Relaxed structures from a DFT study of an adatom of In on free-standing monolayer 2H-MoTe2

They can include metastable forms and reference structures, such as a clean host or a free molecule. Learned potentials proposed many of the starting structures, and made any amorphous part.

A slab (InMo36Te72, charge -2, net moment 1 μB), relaxed in HSE06:
109
Lattice="21.0747 0 0 -10.5374 18.2512 0 0 0 20" pbc="T T F"
Te 17.47 2.092 7.041
Te 3.564 1.974 7.117
Te 12.282 5.076 7.149
Te -0.002 8.145 7.132
Te -5.252 11.155 7.149
Te 3.485 14.178 7.124
Te 10.613 14.165 7.121
Te -8.731 17.203 7.143
Te -1.744 17.225 7.146
Te 7.043 2.014 7.155
Te 10.536 2.018 7.156
Te 14.027 2.036 7.163
Te 1.728 5.041 7.204
Te 5.259 5.042 7.173
Te -1.774 5.116 7.165
Te 8.776 5.066 7.151
Te 15.788 5.094 7.171
Te -3.509 8.135 7.151
Te 3.505 8.101 7.153
Te 7.019 8.111 7.163
Te 10.536 8.113 7.153
Te 14.055 8.12 7.153
Te 12.315 11.141 7.157
Te -1.752 11.162 7.152
Te 1.759 11.151 7.16
Te 5.271 11.159 7.157
Te 8.8 11.166 7.171
Te -6.998 14.179 7.174
Te -3.498 14.19 7.15
Te 0.001 14.192 7.156
Te 7.04 14.219 7.202
Te -5.244 17.223 7.177
Te 1.753 17.226 7.151
Te 5.257 17.237 7.193
Te -0.06 2.046 7.304
Te 8.749 17.254 7.292
Mo 14.003 0.006 8.945
Mo 8.786 3.039 8.94
Mo 12.271 3.056 8.939
Mo -3.535 6.137 8.946
Mo 3.517 6.09 8.945
Mo 7.027 6.071 8.94
Mo 10.529 6.084 8.938
Mo 14.021 6.104 8.94
Mo -5.261 9.143 8.94
Mo -1.747 9.149 8.943
Mo 1.75 9.124 8.942
Mo 5.253 9.128 8.94
Mo 8.789 9.125 8.941
Mo 12.3 9.119 8.941
Mo -6.998 12.142 8.947
Mo 7.026 12.149 8.946
Mo -3.503 12.172 8.942
Mo -0.002 12.169 8.941
Mo 3.507 12.175 8.942
Mo -1.754 15.206 8.942
Mo 1.755 15.194 8.942
Mo -3.474 18.242 8.946
Mo -0.004 18.232 8.939
Mo 17.435 0.248 8.961
Mo 1.94 2.974 8.964
Mo 5.285 2.989 8.953
Mo 15.78 3.057 8.951
Mo 19.033 3.105 8.962
Mo -0.029 6.182 8.952
Mo 10.588 12.167 8.954
Mo 8.932 15.074 8.966
Mo -8.75 15.176 8.966
Mo -5.235 15.189 8.952
Mo 5.173 15.158 8.952
Mo -10.377 18.149 8.988
Mo -6.991 18.239 8.965
Te -0.062 2.093 10.609
Te 8.704 17.235 10.625
Te 7.055 2.015 10.735
Te 10.536 2.019 10.722
Te 14.015 2.037 10.726
Te -1.783 5.136 10.743
Te 1.74 5.063 10.702
Te 5.266 5.051 10.717
Te 8.779 5.067 10.726
Te 12.279 5.077 10.728
Te 15.78 5.103 10.72
Te -3.512 8.141 10.734
Te 3.508 8.107 10.731
Te 7.019 8.11 10.716
Te 10.536 8.109 10.724
Te 14.055 8.12 10.727
Te -5.247 11.15 10.736
Te 12.32 11.129 10.736
Te -1.751 11.163 10.731
Te 1.758 11.152 10.722
Te 5.267 11.153 10.727
Te 8.795 11.154 10.722
Te -6.983 14.161 10.734
Te -3.489 14.185 10.74
Te 0 14.191 10.727
Te 7.025 14.198 10.707
Te -5.221 17.22 10.73
Te -1.738 17.224 10.737
Te 1.746 17.226 10.733
Te 5.234 17.235 10.713
Te 3.585 1.984 10.808
Te -0.002 8.156 10.759
Te 10.615 14.143 10.808
Te 3.476 14.172 10.767
Te -8.681 17.176 10.81
Te 17.452 2.101 10.881
In 20.869 0.142 12.959

A slab (InMo36Te72, charge +1), relaxed in HSE06:
109
Lattice="21.0747 0 0 -10.5374 18.2512 0 0 0 20" pbc="T T F"
Te 0.006 2.031 6.969
Te 3.514 2.03 6.965
Te 7.025 2.03 6.958
Te 10.537 2.031 6.963
Te 14.044 2.032 6.971
Te 17.562 2.027 7.002
Te -1.751 5.066 6.971
Te 1.759 5.07 6.965
Te 5.27 5.07 6.955
Te 8.78 5.071 6.957
Te 12.292 5.07 6.965
Te 15.802 5.066 6.97
Te -3.511 8.105 6.966
Te 0.003 8.112 6.958
Te 3.514 8.111 6.958
Te 7.025 8.11 6.957
Te 10.536 8.111 6.956
Te 14.049 8.112 6.959
Te -5.268 11.154 6.958
Te -1.753 11.154 6.96
Te 1.759 11.153 6.96
Te 5.271 11.151 6.963
Te 8.78 11.151 6.965
Te 12.294 11.152 6.959
Te -7.03 14.199 6.966
Te -3.511 14.197 6.96
Te 0.008 14.2 6.964
Te 3.521 14.194 6.972
Te 7.026 14.188 6.971
Te 10.532 14.193 6.97
Te -8.782 17.244 6.971
Te -5.267 17.239 6.958
Te -1.755 17.24 6.96
Te 1.759 17.245 6.972
Te 5.272 17.239 6.999
Te 8.78 17.238 7.002
Mo 7.025 0.002 8.747
Mo 5.272 3.046 8.748
Mo 8.78 3.045 8.748
Mo 3.518 6.084 8.748
Mo 7.024 6.083 8.745
Mo 10.534 6.086 8.748
Mo -5.27 9.126 8.748
Mo -1.751 9.124 8.748
Mo 1.758 9.124 8.747
Mo 5.271 9.123 8.748
Mo 8.782 9.121 8.748
Mo 12.291 9.124 8.747
Mo -7.025 12.165 8.748
Mo -3.512 12.167 8.747
Mo 0.005 12.169 8.748
Mo -5.268 15.215 8.748
Mo -1.753 15.212 8.748
Mo 0.015 0.02 8.77
Mo 3.52 0.001 8.753
Mo 10.533 0.004 8.753
Mo 14.04 0.019 8.77
Mo 17.561 -0.001 8.791
Mo -1.731 3.045 8.77
Mo 1.759 3.043 8.759
Mo 12.288 3.043 8.759
Mo 15.782 3.048 8.77
Mo 0.004 6.089 8.753
Mo 14.048 6.088 8.753
Mo 17.562 6.074 8.758
Mo 3.514 12.161 8.753
Mo 7.024 12.162 8.759
Mo 10.54 12.163 8.753
Mo 1.765 15.214 8.758
Mo 5.28 15.191 8.77
Mo 8.774 15.185 8.77
Mo 12.285 15.214 8.757
Te 3.525 2.031 10.54
Te 7.025 2.03 10.535
Te 10.525 2.032 10.542
Te 17.563 2.062 10.539
Te -1.745 5.086 10.547
Te 1.766 5.079 10.54
Te 5.272 5.072 10.537
Te 8.778 5.072 10.535
Te 12.285 5.08 10.539
Te 15.795 5.087 10.549
Te -3.511 8.115 10.535
Te 0.004 8.118 10.54
Te 3.514 8.111 10.535
Te 7.026 8.107 10.535
Te 10.536 8.111 10.537
Te 14.047 8.119 10.538
Te 1.754 11.148 10.538
Te 5.266 11.14 10.542
Te 8.785 11.141 10.539
Te 12.298 11.148 10.538
Te -5.267 11.155 10.536
Te -1.755 11.155 10.534
Te -7.022 14.195 10.535
Te -3.511 14.196 10.534
Te 0 14.195 10.538
Te 3.506 14.178 10.546
Te 10.547 14.177 10.549
Te -8.761 17.239 10.547
Te -5.261 17.237 10.54
Te -1.762 17.238 10.538
Te 1.739 17.24 10.546
Te 5.241 17.221 10.543
Te 8.811 17.22 10.539
Te 0.024 2.041 10.563
Te 14.027 2.042 10.561
Te 7.026 14.168 10.561
In 17.567 0.003 13.045

A slab (InMo36Te72, net moment 1 μB), relaxed in HSE06:
109
Lattice="21.0747 0 0 -10.5374 18.2512 0 0 0 20" pbc="T T F"
Te 7.021 2.032 7.048
Te 10.539 2.032 7.046
Te 17.548 2.099 7.004
Te 8.781 5.072 7.04
Te 12.292 5.079 7.038
Te 15.801 5.096 7.048
Te -3.51 8.124 7.038
Te 0 8.109 7.049
Te 3.512 8.111 7.041
Te 7.027 8.115 7.046
Te 10.542 8.11 7.039
Te 14.056 8.118 7.038
Te 12.31 11.139 7.045
Te -5.26 11.155 7.039
Te -1.756 11.157 7.041
Te 1.754 11.152 7.045
Te 5.268 11.155 7.045
Te -3.516 14.201 7.046
Te -0.005 14.199 7.046
Te 3.492 14.187 7.023
Te 10.589 14.152 7.006
Te -1.76 17.242 7.042
Te 1.756 17.24 7.045
Te -0.018 2.018 7.095
Te 3.505 2.026 7.06
Te 14.056 2.047 7.054
Te -1.76 5.081 7.059
Te 1.757 5.063 7.054
Te 5.266 5.068 7.051
Te 8.798 11.154 7.054
Te -7.02 14.191 7.06
Te 7.028 14.194 7.079
Te -8.803 17.231 7.09
Te -5.278 17.246 7.056
Te 5.268 17.245 7.08
Te 8.734 17.212 7.149
Mo 7.026 0.004 8.836
Mo 10.531 -0.001 8.83
Mo 14.025 0.021 8.836
Mo 5.266 3.041 8.842
Mo 8.779 3.047 8.83
Mo 12.292 3.06 8.83
Mo 15.816 3.08 8.843
Mo -3.518 6.112 8.836
Mo 0.005 6.083 8.841
Mo 3.511 6.088 8.836
Mo 7.027 6.084 8.83
Mo 10.537 6.086 8.828
Mo 14.042 6.1 8.831
Mo -5.262 9.131 8.83
Mo -1.759 9.131 8.831
Mo 1.757 9.123 8.831
Mo 5.262 9.124 8.83
Mo 8.793 9.12 8.83
Mo 12.302 9.116 8.83
Mo 7.028 12.141 8.836
Mo -7.01 12.152 8.836
Mo -3.511 12.169 8.831
Mo -0.005 12.167 8.829
Mo 3.504 12.174 8.832
Mo 10.575 12.159 8.843
Mo -5.266 15.216 8.841
Mo -1.763 15.216 8.831
Mo 1.755 15.204 8.832
Mo 5.201 15.173 8.843
Mo 0.006 0.003 8.885
Mo 3.515 0.01 8.855
Mo 17.499 0.181 8.855
Mo 1.768 3.049 8.855
Mo 19.274 3.06 8.854
Mo 8.901 15.067 8.855
Mo 12.285 15.172 8.854
Te 3.525 2.037 10.642
Te 7.033 2.033 10.622
Te 10.539 2.032 10.613
Te 14.043 2.048 10.618
Te -0.02 2.068 10.625
Te -1.767 5.102 10.626
Te 1.764 5.086 10.632
Te 5.274 5.078 10.62
Te 8.783 5.074 10.617
Te 12.29 5.08 10.62
Te 15.794 5.106 10.624
Te -3.511 8.13 10.626
Te 0 8.119 10.619
Te 3.513 8.118 10.622
Te 7.027 8.115 10.613
Te 10.542 8.108 10.619
Te 14.056 8.118 10.621
Te -5.255 11.15 10.624
Te 5.263 11.15 10.618
Te 8.793 11.143 10.618
Te 12.316 11.128 10.626
Te -1.755 11.158 10.619
Te 1.752 11.153 10.616
Te -7.005 14.175 10.624
Te -3.508 14.196 10.622
Te -0.006 14.197 10.615
Te 3.482 14.181 10.647
Te 7.013 14.174 10.608
Te -8.759 17.204 10.631
Te -5.254 17.241 10.629
Te -1.754 17.24 10.621
Te 1.749 17.239 10.619
Te 5.243 17.243 10.607
Te 8.691 17.188 10.559
Te 17.531 2.111 10.699
Te 10.592 14.13 10.697
In 10.382 18.174 12.996

A slab (InMo36Te72, net moment 1 μB), relaxed in HSE06:
109
Lattice="21.0747 0 0 -10.5374 18.2512 0 0 0 20" pbc="T T F"
Te 0.001 2.04 7.029
Te 3.524 2.035 6.993
Te 7.027 2.027 6.998
Te 10.538 2.028 6.989
Te 14.048 2.027 6.998
Te 17.551 2.035 6.993
Te -1.762 5.073 6.999
Te 1.761 5.074 6.999
Te 5.269 5.072 6.998
Te 8.782 5.07 6.987
Te 12.293 5.071 6.988
Te 15.806 5.072 6.998
Te -3.512 8.116 6.99
Te 0 8.109 6.998
Te 3.512 8.116 6.989
Te 7.024 8.112 6.989
Te 10.538 8.111 6.987
Te 14.05 8.112 6.99
Te -5.265 11.152 6.989
Te -1.756 11.154 6.991
Te 1.756 11.154 6.991
Te 5.265 11.152 6.988
Te 8.779 11.152 6.998
Te 12.296 11.152 6.998
Te -7.024 14.189 6.998
Te -3.515 14.197 6.998
Te 0 14.195 6.991
Te 3.515 14.197 6.998
Te 7.025 14.189 6.998
Te 10.538 14.181 6.992
Te -8.772 17.232 7.031
Te -5.263 17.24 6.998
Te -1.752 17.235 6.989
Te 1.753 17.236 6.989
Te 5.264 17.24 6.998
Te 8.773 17.232 7.03
Mo 0 0.003 8.798
Mo 3.558 0.036 8.795
Mo 10.538 -0.001 8.777
Mo 17.518 0.035 8.794
Mo 5.272 3.044 8.787
Mo 8.786 3.045 8.777
Mo 12.289 3.045 8.777
Mo 15.803 3.044 8.788
Mo 1.81 3.064 8.795
Mo 19.267 3.063 8.795
Mo -3.513 6.098 8.784
Mo 0 6.08 8.788
Mo 3.513 6.098 8.783
Mo 7.03 6.086 8.777
Mo 10.537 6.084 8.775
Mo 14.045 6.086 8.778
Mo -5.267 9.127 8.778
Mo -1.759 9.128 8.78
Mo 1.759 9.128 8.779
Mo 5.267 9.127 8.777
Mo 8.782 9.12 8.777
Mo 12.293 9.12 8.777
Mo -7.012 12.16 8.783
Mo -3.512 12.164 8.78
Mo 0 12.168 8.778
Mo 3.512 12.164 8.779
Mo 7.013 12.16 8.782
Mo 10.538 12.163 8.787
Mo -5.272 15.212 8.787
Mo -1.752 15.211 8.779
Mo 1.753 15.211 8.779
Mo 5.273 15.211 8.787
Mo 8.789 15.151 8.794
Mo 12.286 15.151 8.794
Mo -3.5 18.245 8.783
Mo 3.501 18.245 8.783
Te 3.541 2.044 10.594
Te 7.037 2.028 10.565
Te 10.537 2.028 10.564
Te 14.038 2.028 10.566
Te 17.535 2.044 10.594
Te 0.001 2.061 10.555
Te -1.767 5.088 10.577
Te 1.767 5.088 10.577
Te 5.275 5.08 10.565
Te 8.784 5.072 10.564
Te 12.29 5.072 10.564
Te 15.799 5.08 10.566
Te -3.514 8.121 10.571
Te 0 8.117 10.566
Te 3.514 8.121 10.57
Te 7.025 8.112 10.564
Te 10.537 8.109 10.564
Te 14.049 8.112 10.564
Te -5.262 11.148 10.57
Te 5.262 11.148 10.569
Te 8.775 11.143 10.565
Te 12.299 11.143 10.565
Te -1.754 11.155 10.567
Te 1.755 11.155 10.566
Te -7.014 14.177 10.576
Te -3.508 14.193 10.565
Te 0.001 14.194 10.566
Te 3.509 14.193 10.565
Te 7.015 14.177 10.576
Te 10.537 14.162 10.594
Te -8.754 17.221 10.553
Te -5.248 17.238 10.576
Te -1.747 17.234 10.57
Te 1.748 17.234 10.57
Te 5.248 17.238 10.576
Te 8.754 17.221 10.553
In -10.536 18.248 13.013

A slab (InMo36Te72, charge -1), relaxed in HSE06:
109
Lattice="21.0747 0 0 -10.5374 18.2512 0 0 0 20" pbc="T T F"
Te 0.002 2.157 7.003
Te 3.479 2.034 7.126
Te 6.999 2.023 7.143
Te 10.539 2.025 7.125
Te 14.075 2.019 7.144
Te -1.749 5.12 7.129
Te 5.259 5.072 7.111
Te 8.777 5.06 7.124
Te 12.301 5.057 7.141
Te 15.818 5.059 7.129
Te -3.506 8.123 7.137
Te 0.003 8.145 7.111
Te 3.506 8.125 7.119
Te 7.016 8.099 7.13
Te 10.537 8.099 7.12
Te 14.059 8.101 7.126
Te -5.257 11.149 7.115
Te 5.255 11.141 7.121
Te 8.763 11.135 7.147
Te 12.311 11.135 7.143
Te -1.753 11.17 7.122
Te 1.751 11.166 7.126
Te 10.534 14.131 7.117
Te -7.021 14.175 7.098
Te -3.527 14.208 7.146
Te 0.004 14.21 7.123
Te 7.001 14.153 7.104
Te -5.308 17.24 7.112
Te -1.766 17.242 7.123
Te 1.768 17.247 7.145
Te 17.628 2.023 7.212
Te 1.756 5.096 7.159
Te 3.527 14.2 7.152
Te 5.306 17.235 7.152
Te -8.894 17.233 7.26
Te 8.853 17.178 7.259
Mo 3.53 0.026 8.916
Mo 10.526 0.007 8.916
Mo 14.065 0.003 8.936
Mo -0.062 0.37 8.935
Mo 1.708 3.041 8.925
Mo 8.783 3.036 8.911
Mo 12.297 3.022 8.923
Mo -1.625 3.128 8.933
Mo 5.232 3.065 8.912
Mo 15.799 3.06 8.935
Mo -3.519 6.094 8.923
Mo 3.538 6.114 8.912
Mo 7.013 6.064 8.91
Mo 10.531 6.078 8.912
Mo 14.068 6.078 8.917
Mo -0.013 6.153 8.918
Mo -5.267 9.135 8.913
Mo -1.738 9.149 8.913
Mo 1.749 9.139 8.912
Mo 5.254 9.125 8.913
Mo 8.779 9.095 8.913
Mo 12.298 9.093 8.912
Mo 10.54 12.13 8.92
Mo -6.98 12.167 8.915
Mo -3.512 12.158 8.912
Mo -0.003 12.186 8.913
Mo 3.509 12.153 8.917
Mo 6.977 12.155 8.926
Mo 8.751 14.995 8.939
Mo 12.296 15.043 8.926
Mo -5.311 15.223 8.913
Mo -1.746 15.223 8.912
Mo 1.754 15.214 8.922
Mo 5.304 15.192 8.935
Mo -3.535 18.225 8.91
Mo 7.02 18.205 8.965
Te -8.866 17.234 10.592
Te 8.903 17.158 10.606
Te 3.492 2.034 10.709
Te 7 2.022 10.678
Te 10.527 2.026 10.707
Te 14.053 2.031 10.72
Te 17.627 2.072 10.668
Te -1.743 5.14 10.719
Te 1.763 5.106 10.677
Te 5.262 5.072 10.71
Te 8.775 5.06 10.696
Te 12.294 5.066 10.692
Te 15.81 5.081 10.72
Te -3.506 8.132 10.695
Te 3.506 8.125 10.705
Te 7.016 8.095 10.692
Te 10.537 8.098 10.703
Te 14.058 8.106 10.701
Te 0.004 8.152 10.717
Te -5.254 11.15 10.71
Te 5.248 11.13 10.714
Te 8.766 11.122 10.691
Te 12.317 11.128 10.687
Te -1.754 11.172 10.702
Te 1.746 11.162 10.701
Te 10.549 14.109 10.74
Te -7.009 14.17 10.738
Te -3.526 14.207 10.678
Te -0.004 14.205 10.707
Te 3.511 14.184 10.696
Te -5.301 17.24 10.713
Te -1.772 17.241 10.702
Te 1.745 17.243 10.703
Te 5.259 17.208 10.735
Te 6.996 14.132 10.767
Te 0.016 2.168 10.865
In 7.274 18.23 12.997

A slab (InMo36Te72, charge -1), relaxed in HSE06:
109
Lattice="21.0747 0 0 -10.5374 18.2512 0 0 0 20" pbc="T T F"
Te 5.16 17.175 6.967
Te 3.538 2.021 7.109
Te 7.039 2.024 7.095
Te 10.541 2.019 7.084
Te 14.062 1.988 7.106
Te 0.059 2.062 7.071
Te 12.312 5.047 7.111
Te 15.818 5.038 7.085
Te -1.736 5.095 7.067
Te 1.764 5.095 7.109
Te 5.28 5.076 7.083
Te 8.792 5.07 7.093
Te -3.516 8.093 7.114
Te -0.001 8.129 7.081
Te 3.517 8.125 7.095
Te 7.031 8.12 7.094
Te 10.54 8.113 7.085
Te 14.048 8.103 7.091
Te -5.279 11.148 7.084
Te -1.769 11.152 7.093
Te 1.74 11.152 7.091
Te 5.263 11.161 7.084
Te 8.771 11.18 7.111
Te 12.285 11.156 7.091
Te -7.043 14.202 7.114
Te -3.52 14.185 7.093
Te -0.019 14.184 7.082
Te 3.492 14.181 7.122
Te 6.996 14.225 7.106
Te 10.516 14.222 7.085
Te -8.749 17.242 7.067
Te -5.254 17.227 7.081
Te -1.765 17.223 7.091
Te 1.734 17.227 7.121
Te 17.631 1.968 7.22
Te 8.764 17.326 7.22
Mo 10.502 0.006 8.883
Mo 0.171 0.096 8.893
Mo 8.8 3.039 8.878
Mo 12.288 3.001 8.886
Mo -1.587 3.142 8.893
Mo 1.787 3.059 8.885
Mo 5.296 3.056 8.877
Mo 15.773 3.053 8.891
Mo 17.571 6.042 8.885
Mo -0.018 6.13 8.883
Mo 3.538 6.1 8.877
Mo 7.03 6.086 8.875
Mo 10.545 6.089 8.877
Mo 14.078 6.079 8.881
Mo -1.748 9.13 8.879
Mo 1.744 9.131 8.878
Mo 5.275 9.143 8.878
Mo 8.79 9.129 8.877
Mo 12.288 9.122 8.877
Mo 15.791 9.129 8.878
Mo 3.5 12.133 8.883
Mo -3.53 12.157 8.878
Mo -0.017 12.171 8.881
Mo 6.986 12.183 8.887
Mo 10.548 12.194 8.881
Mo 14.045 12.153 8.878
Mo -5.26 15.215 8.879
Mo -1.761 15.193 8.88
Mo 1.711 15.183 8.888
Mo 8.774 15.175 8.891
Mo 12.261 15.237 8.885
Mo 5.231 15.258 8.894
Mo 6.713 18.071 8.894
Mo -6.993 18.212 8.883
Mo -3.513 18.238 8.878
Mo 3.535 18.195 8.894
Te 17.629 1.986 10.536
Te 8.779 17.316 10.537
Te -3.517 8.099 10.647
Te -7.038 14.197 10.648
Te 3.547 2.023 10.652
Te 7.039 2.026 10.659
Te 10.532 2.021 10.68
Te 14.048 2.001 10.681
Te 0.078 2.073 10.712
Te -1.732 5.11 10.706
Te 1.77 5.102 10.652
Te 5.282 5.077 10.669
Te 8.79 5.072 10.659
Te 12.306 5.055 10.651
Te 15.812 5.052 10.684
Te 0 8.133 10.679
Te 3.517 8.124 10.659
Te 7.032 8.118 10.659
Te 10.539 8.112 10.667
Te 14.046 8.107 10.665
Te -5.279 11.148 10.672
Te 1.737 11.148 10.67
Te -1.771 11.152 10.665
Te 5.26 11.152 10.68
Te 8.775 11.172 10.651
Te 12.288 11.152 10.665
Te -3.521 14.183 10.665
Te -0.025 14.181 10.684
Te 3.485 14.168 10.654
Te 7.001 14.207 10.681
Te 10.525 14.209 10.685
Te -8.735 17.238 10.706
Te -5.25 17.226 10.679
Te -1.77 17.223 10.67
Te 1.719 17.227 10.655
Te 5.148 17.168 10.832
In 17.759 0.113 13.033

A slab (InMo36Te72, charge -2, net moment 1 μB), relaxed in HSE06:
109
Lattice="21.0747 0 0 -10.5374 18.2512 0 0 0 20" pbc="T T F"
Te 17.458 2.076 7.04
Te 3.576 1.979 7.122
Te 0.001 8.145 7.126
Te -5.253 11.15 7.148
Te 3.481 14.181 7.134
Te 10.609 14.179 7.118
Te -8.727 17.211 7.142
Te 7.046 2.017 7.158
Te 10.531 2.02 7.155
Te 14.019 2.033 7.172
Te 1.744 5.047 7.201
Te 5.268 5.048 7.172
Te -1.762 5.08 7.195
Te 8.779 5.072 7.156
Te 12.28 5.078 7.15
Te 15.786 5.087 7.164
Te -3.506 8.121 7.152
Te 3.509 8.108 7.159
Te 7.022 8.119 7.165
Te 10.537 8.119 7.153
Te 14.056 8.119 7.158
Te 12.314 11.146 7.156
Te -1.754 11.155 7.158
Te 1.759 11.154 7.162
Te 5.272 11.167 7.155
Te 8.8 11.178 7.175
Te -7.001 14.181 7.178
Te -3.502 14.187 7.152
Te -0.007 14.188 7.154
Te 7.035 14.236 7.206
Te -5.241 17.224 7.175
Te -1.749 17.223 7.15
Te 1.736 17.223 7.152
Te 5.218 17.23 7.166
Te -0.031 2.048 7.291
Te 8.734 17.281 7.305
Mo 8.788 3.041 8.942
Mo 12.261 3.058 8.942
Mo 3.529 6.092 8.948
Mo 7.028 6.079 8.942
Mo 10.533 6.092 8.94
Mo 14.025 6.097 8.941
Mo 17.532 6.122 8.946
Mo -5.255 9.139 8.941
Mo -1.745 9.134 8.944
Mo 1.746 9.129 8.944
Mo 5.259 9.139 8.942
Mo 8.792 9.132 8.942
Mo 12.298 9.125 8.941
Mo -6.999 12.14 8.947
Mo -3.509 12.168 8.944
Mo -0.003 12.169 8.943
Mo 3.509 12.174 8.944
Mo 7.02 12.162 8.947
Mo -1.757 15.2 8.944
Mo 1.74 15.192 8.944
Mo -3.478 18.243 8.948
Mo -0.012 18.237 8.942
Mo 3.453 18.244 8.947
Mo 17.361 0.218 8.962
Mo 1.948 2.982 8.966
Mo 5.294 2.999 8.955
Mo 19.037 3.025 8.961
Mo 15.78 3.059 8.952
Mo -0.002 6.193 8.953
Mo 10.592 12.181 8.954
Mo 8.932 15.085 8.965
Mo -8.754 15.188 8.966
Mo -5.236 15.192 8.953
Mo 5.168 15.186 8.954
Mo -10.368 18.164 8.987
Mo -6.982 18.242 8.966
Te -0.038 2.096 10.625
Te 8.693 17.261 10.607
Te 7.058 2.018 10.738
Te 10.532 2.021 10.728
Te 14.008 2.035 10.721
Te -1.772 5.1 10.712
Te 1.754 5.069 10.708
Te 5.275 5.058 10.723
Te 8.782 5.073 10.726
Te 12.279 5.079 10.73
Te 15.78 5.096 10.727
Te -3.509 8.126 10.734
Te 3.511 8.114 10.728
Te 7.023 8.119 10.718
Te 10.538 8.117 10.728
Te 14.056 8.118 10.724
Te -5.249 11.145 10.738
Te 12.319 11.135 10.737
Te -1.754 11.155 10.728
Te 1.757 11.154 10.725
Te 5.269 11.161 10.732
Te 8.795 11.167 10.719
Te -6.987 14.163 10.731
Te -3.494 14.182 10.742
Te -0.007 14.187 10.733
Te 7.022 14.215 10.703
Te -5.219 17.22 10.735
Te -1.743 17.222 10.738
Te 1.73 17.223 10.736
Te 5.197 17.228 10.743
Te 3.596 1.988 10.807
Te 0.001 8.155 10.768
Te 3.472 14.176 10.761
Te 10.611 14.157 10.81
Te -8.68 17.182 10.812
Te 17.442 2.087 10.883
In 20.845 0.108 12.96

A slab (InMo36Te72, charge -2, net moment 1 μB), relaxed in HSE06:
109
Lattice="21.0747 0 0 -10.5374 18.2512 0 0 0 20" pbc="T T F"
Te 0.059 2.103 7.025
Te 13.989 1.968 7.092
Te 5.282 5.077 7.146
Te 8.79 5.066 7.145
Te 3.509 8.117 7.149
Te 7.031 8.109 7.15
Te 14.075 8.099 7.146
Te -3.496 8.171 7.105
Te -1.749 11.174 7.145
Te 1.748 11.157 7.148
Te -6.983 14.175 7.103
Te 6.956 14.152 7.106
Te -1.767 17.232 7.143
Te 3.518 2.042 7.158
Te 7.019 2.021 7.156
Te 10.524 2.018 7.163
Te 12.316 5.045 7.164
Te 15.867 5.029 7.23
Te -1.731 5.094 7.184
Te 1.775 5.089 7.168
Te 0 8.138 7.153
Te 10.556 8.108 7.166
Te 5.256 11.138 7.161
Te -5.261 11.153 7.163
Te 8.773 11.157 7.161
Te 12.304 11.157 7.153
Te -3.508 14.201 7.154
Te -0.007 14.196 7.151
Te 3.494 14.18 7.165
Te 10.53 14.214 7.209
Te -8.802 17.245 7.222
Te -5.275 17.232 7.151
Te 1.736 17.221 7.168
Te 5.252 17.216 7.181
Te 17.598 2.049 7.264
Te 8.823 17.227 7.262
Mo 3.553 0.027 8.942
Mo 1.749 3.045 8.95
Mo 8.771 3.046 8.937
Mo 12.297 3.001 8.949
Mo 5.276 3.06 8.938
Mo 0.032 6.133 8.944
Mo 3.543 6.1 8.938
Mo 7.04 6.081 8.935
Mo 10.544 6.06 8.936
Mo 14.047 6.094 8.941
Mo -3.447 6.241 8.948
Mo -5.247 9.118 8.939
Mo 1.757 9.143 8.939
Mo 5.267 9.11 8.938
Mo 8.777 9.123 8.937
Mo 12.331 9.127 8.936
Mo -1.763 9.166 8.94
Mo 10.542 12.133 8.942
Mo -7.011 12.184 8.939
Mo -3.496 12.177 8.938
Mo -0.001 12.176 8.94
Mo 3.491 12.151 8.944
Mo 6.995 12.162 8.95
Mo -8.653 15.133 8.948
Mo -5.271 15.195 8.939
Mo -1.755 15.216 8.939
Mo 1.737 15.193 8.949
Mo -3.511 18.234 8.937
Mo -0.031 18.235 8.943
Mo 14.001 0.004 8.959
Mo 0.049 0.289 8.957
Mo 15.612 2.92 8.959
Mo -1.517 3.05 8.958
Mo 5.253 15.147 8.96
Mo 8.615 15.074 8.96
Mo 6.96 18.199 8.979
Te 17.598 2.095 10.648
Te 8.866 17.207 10.647
Te 3.529 2.043 10.727
Te 7.019 2.022 10.717
Te 10.513 2.02 10.722
Te -1.723 5.113 10.717
Te 1.781 5.097 10.719
Te 5.285 5.078 10.727
Te 8.789 5.067 10.727
Te 12.31 5.055 10.719
Te 15.855 5.051 10.667
Te 0.002 8.144 10.728
Te 3.51 8.116 10.727
Te 7.032 8.106 10.723
Te 10.556 8.107 10.705
Te 14.071 8.104 10.73
Te 5.251 11.127 10.726
Te 8.779 11.146 10.724
Te -5.26 11.154 10.713
Te -1.751 11.175 10.733
Te 1.744 11.152 10.734
Te 12.308 11.152 10.724
Te -3.508 14.2 10.723
Te -0.015 14.192 10.734
Te 3.481 14.166 10.737
Te 10.543 14.193 10.69
Te -8.78 17.244 10.676
Te -5.269 17.231 10.727
Te -1.774 17.231 10.736
Te 1.717 17.218 10.732
Te 13.969 1.978 10.823
Te -3.497 8.181 10.779
Te 6.954 14.13 10.813
Te -6.974 14.169 10.781
Te 5.212 17.194 10.754
Te 0.074 2.112 10.892
In 17.744 0.092 12.975
